Relaxed structures: P42/mnm GeO2(100) on I-42d CuPN2(101)

3 cells of GeO2(100) on 2 of CuPN2(101), with [010] along [010]; the film is strained by +2.8% and +1.1% in the plane and −1.9% along its normal. The learned potential PET-MAD placed the film on the substrate, for up to three pairs of terminations. DFT then relaxed up to 6 Å on each side of the interface, with the rest of the substrate held and the rest of the film rigid, and the same atoms of each slab alone.

The interface (20 Cu, 24 Ge, 40 N, 48 O and 20 P atoms), relaxed in r2SCAN+rVV10:
152
Lattice="4.45 0 0 0 8.8651 0 0 0 51.2" pbc="T T F"
Cu 0.013 6.995 6.856
N 1.547 8.017 6.968
Cu 0.218 0.445 7.672
N 1.122 2.101 8.277
P 4.418 3.327 8.28
N 3.306 6.464 8.305
P 2.208 7.699 8.375
N 3.008 0.247 8.913
N 0.755 4.657 8.965
P 2.24 1.656 9.354
P 0.005 6.029 9.379
N 3.362 2.832 9.62
N 1.129 7.242 9.623
Cu 2.23 4.378 10.257
Cu 0.007 8.808 10.31
N 1.469 1.325 10.828
N 3.678 5.767 10.847
Cu 4.431 2.68 11.294
Cu 2.224 7.136 11.308
N 1.111 4.273 12.102
N 3.335 8.707 12.107
P 2.218 1.048 12.246
P 4.445 5.477 12.253
N 2.961 2.434 12.747
N 0.736 6.867 12.747
P 2.225 3.821 13.228
P 0 8.254 13.228
N 1.113 0.587 13.384
N 3.337 5.02 13.384
Cu 0 2.164 14.191
Cu 2.225 6.596 14.191
N 1.489 3.551 14.672
N 3.714 7.983 14.672
Cu 2.225 0.506 15.153
Cu 0 4.938 15.153
N 3.337 2.082 15.96
N 1.113 6.515 15.96
P 2.225 3.28 16.115
P 0 7.713 16.115
N 0.736 0.235 16.596
N 2.961 4.668 16.596
P 0 1.623 17.077
P 2.225 6.055 17.077
N 1.113 2.821 17.232
N 3.337 7.253 17.232
Cu 0 4.397 18.039
Cu 2.225 8.83 18.039
N 3.714 1.352 18.52
N 1.489 5.785 18.52
Cu 2.225 2.74 19.002
Cu 0 7.172 19.002
N 3.337 4.316 19.808
N 1.113 8.749 19.808
P 0 1.082 19.964
P 2.225 5.514 19.964
N 0.736 2.469 20.445
N 2.961 6.902 20.445
P 4.444 3.862 20.938
P 2.22 8.285 20.936
N 3.341 0.627 21.101
N 1.113 5.057 21.093
Cu 2.202 2.228 21.877
Cu 4.442 6.627 21.924
N 3.694 3.582 22.371
N 1.472 8.015 22.357
Cu 4.424 0.551 22.901
Cu 2.206 4.968 22.91
N 1.11 2.109 23.59
N 3.332 6.526 23.638
P 0.014 3.337 23.837
P 2.205 7.738 23.827
N 2.951 0.265 24.285
N 0.744 4.702 24.311
P 2.23 1.664 24.793
P 4.44 6.091 24.828
N 3.362 2.838 24.919
N 1.081 7.287 24.873
Cu 2.473 4.082 26.095
N 3.693 5.82 26.271
Cu 2.348 7.09 26.476
O 0.665 1.425 27.371
O 1.056 4.256 27.418
O 0.902 7.511 27.562
Ge 0.165 5.839 28.015
Ge 0.229 2.907 28.33
Ge 0.145 0.028 28.434
O 3.605 4.396 28.93
O 3.519 7.44 29.01
O 3.569 1.495 29.131
O 1.411 5.885 29.537
O 1.414 0.048 29.718
O 1.442 2.929 29.675
Ge 2.319 4.457 30.387
Ge 2.299 7.372 30.403
Ge 2.347 1.488 30.523
O 3.191 5.91 31.232
O 3.199 2.992 31.289
O 3.195 8.859 31.307
O 0.96 4.449 31.739
O 0.956 7.383 31.742
O 0.962 1.494 31.78
Ge 0.108 0.01 32.597
Ge 0.108 2.965 32.597
Ge 0.108 5.92 32.597
O 3.72 1.491 33.463
O 3.72 4.446 33.463
O 3.72 7.401 33.463
O 1.495 0.015 33.889
O 1.495 2.97 33.889
O 1.495 5.924 33.889
Ge 2.333 1.487 34.755
Ge 2.333 4.442 34.755
Ge 2.333 7.397 34.755
O 3.171 0.007 35.621
O 3.171 2.962 35.621
O 3.171 5.917 35.621
O 0.946 1.485 36.047
O 0.946 4.44 36.047
O 0.946 7.395 36.047
Ge 0.108 0.01 36.911
Ge 0.108 2.965 36.911
Ge 0.108 5.92 36.911
O 3.72 1.491 37.778
O 3.72 4.446 37.778
O 3.72 7.401 37.778
O 1.495 0.015 38.203
O 1.495 2.97 38.203
O 1.495 5.924 38.203
Ge 2.333 1.487 39.069
Ge 2.333 4.442 39.069
Ge 2.333 7.397 39.069
O 3.174 0.01 39.93
O 3.174 2.965 39.93
O 3.174 5.92 39.93
O 0.951 1.489 40.37
O 0.951 4.444 40.37
O 0.951 7.399 40.37
Ge 0.108 0.01 41.224
Ge 0.108 2.965 41.224
Ge 0.108 5.92 41.224
O 3.663 1.488 42.056
O 3.663 4.443 42.056
O 3.663 7.398 42.056
O 1.346 0.012 42.602
O 1.346 2.967 42.602
O 1.346 5.922 42.602
Ge 2.421 1.483 43.393
Ge 2.421 4.438 43.393
Ge 2.421 7.393 43.393
O 2.919 0.006 44.356
O 2.919 2.961 44.356
O 2.919 5.916 44.356

The strained slab of P42/mnm GeO2(100) alone (24 Ge and 48 O atoms), relaxed in r2SCAN+rVV10:
72
Lattice="4.45 0 0 0 8.8651 0 0 0 30.24" pbc="T T F"
O 0.705 1.506 6.597
O 0.706 4.462 6.597
O 0.706 7.417 6.598
Ge 0.207 0.028 7.561
Ge 0.207 2.984 7.561
Ge 0.207 5.938 7.561
O 3.581 1.505 8.352
O 3.581 4.46 8.352
O 3.582 7.415 8.353
O 1.448 0.027 8.899
O 1.449 2.983 8.898
O 1.448 5.938 8.899
Ge 2.344 1.504 9.73
Ge 2.343 4.459 9.73
Ge 2.344 7.414 9.73
O 3.185 0.028 10.583
O 3.185 2.983 10.583
O 3.185 5.938 10.584
O 0.959 1.505 11.024
O 0.959 4.46 11.024
O 0.959 7.415 11.024
Ge 0.118 0.025 11.884
Ge 0.118 2.98 11.884
Ge 0.118 5.935 11.884
O 3.73 1.507 12.75
O 3.73 4.462 12.75
O 3.73 7.417 12.75
O 1.506 0.03 13.176
O 1.506 2.985 13.176
O 1.506 5.94 13.176
Ge 2.343 1.502 14.041
Ge 2.343 4.457 14.041
Ge 2.343 7.412 14.041
O 3.181 0.022 14.907
O 3.181 2.977 14.907
O 3.181 5.932 14.907
O 0.956 1.5 15.334
O 0.956 4.455 15.334
O 0.956 7.41 15.334
Ge 0.118 0.025 16.198
Ge 0.118 2.98 16.198
Ge 0.118 5.935 16.198
O 3.73 1.507 17.064
O 3.73 4.462 17.064
O 3.73 7.417 17.064
O 1.506 0.03 17.49
O 1.506 2.985 17.49
O 1.506 5.94 17.49
Ge 2.343 1.502 18.356
Ge 2.343 4.457 18.356
Ge 2.343 7.412 18.356
O 3.184 0.026 19.217
O 3.184 2.981 19.217
O 3.184 5.936 19.217
O 0.961 1.504 19.657
O 0.961 4.46 19.657
O 0.961 7.415 19.657
Ge 0.119 0.026 20.51
Ge 0.119 2.981 20.51
Ge 0.119 5.936 20.51
O 3.673 1.503 21.343
O 3.673 4.458 21.343
O 3.673 7.413 21.343
O 1.356 0.027 21.888
O 1.356 2.982 21.888
O 1.356 5.937 21.888
Ge 2.431 1.499 22.68
Ge 2.431 4.454 22.68
Ge 2.431 7.409 22.68
O 2.929 0.021 23.643
O 2.929 2.976 23.643
O 2.929 5.931 23.643
